Trigonal SrMoF6 from first principles

The starting structure is a guess, made by putting other elements into another crystal's structure, and relaxing or resizing it with learned potentials.

The geometry is from r2SCAN (VASP, 520 eV cutoff) under symmetry constraints. Values from PBEsol (Quantum ESPRESSO) and the machine-learned potential SevenNet-0 follow a separate relaxation.

Computing times, on virtual CPUs of a shared Intel Xeon server
Method | k-points | One run
r2SCAN (VASP) | 8×8×8 | not given
r2SCAN (GPAW) | 8×8×8 | 2.5 min on 8 CPUs
PBEsol (Quantum ESPRESSO) | 8×8×8 | not given
r2SCAN+rVV10 (VASP) | 8×8×8 | not given
MS-B86bl (VASP) | 8×8×8 | not given
SevenNet-0 | n/a | under 1 s on 1 CPU
One run is the wall time to compute the 8-atom cell from scratch, at fixed geometry with those k-points, plus any analysis of its bands, orbitals and charges, which differs between methods.

A machine-learned potential finds that this structure, once disturbed, distorts and gains at least 52 meV per atom. r2SCAN tends to overstate a metal's moments. r2SCAN often misses the gap of magnetic compounds like this one. The density of states is a broadened average over interpolated bands, and can be 20% or more from the value at the Fermi level itself. Bulk SrMoF6 was computed with parallel spins. At its relaxed geometry under PBEsol, one antiparallel start ends within 15 meV per magnetic atom, so the true order is left open. That test may not hold for r2SCAN, which finds much larger moments.

Trigonal, R-3m (No. 166, hexagonal axes), with a = 7.248 Å, c = 7.164 Å
F 18h (0.4202, 0.2101, 0.001)
Sr 3a (0, 0, 0)
Mo 3b (0, 0, 1/2)

Method | Formation energy (eV/atom) | Spin moment per atom (μB) | Volume per atom (Å³) | Density of states at E_F (states/eV per atom)
r2SCAN | −3.272 | 0.25 | 13.58 | 0.74
PBEsol | −2.971 | 0.25 | 13.47 | 0.98
SevenNet-0 | n/a | n/a | 14.34 | n/a

It has no band gap in r2SCAN, and the states at the Fermi level are mainly Mo d. The hybrid HSE06 in the program VASP has no result, as it failed a test of convergence. PBEsol+DMFT in the program w2dynamics has no result, as its self-consistent loop didn't settle.

At 0 K, SevenNet-0 finds it unstable against strain.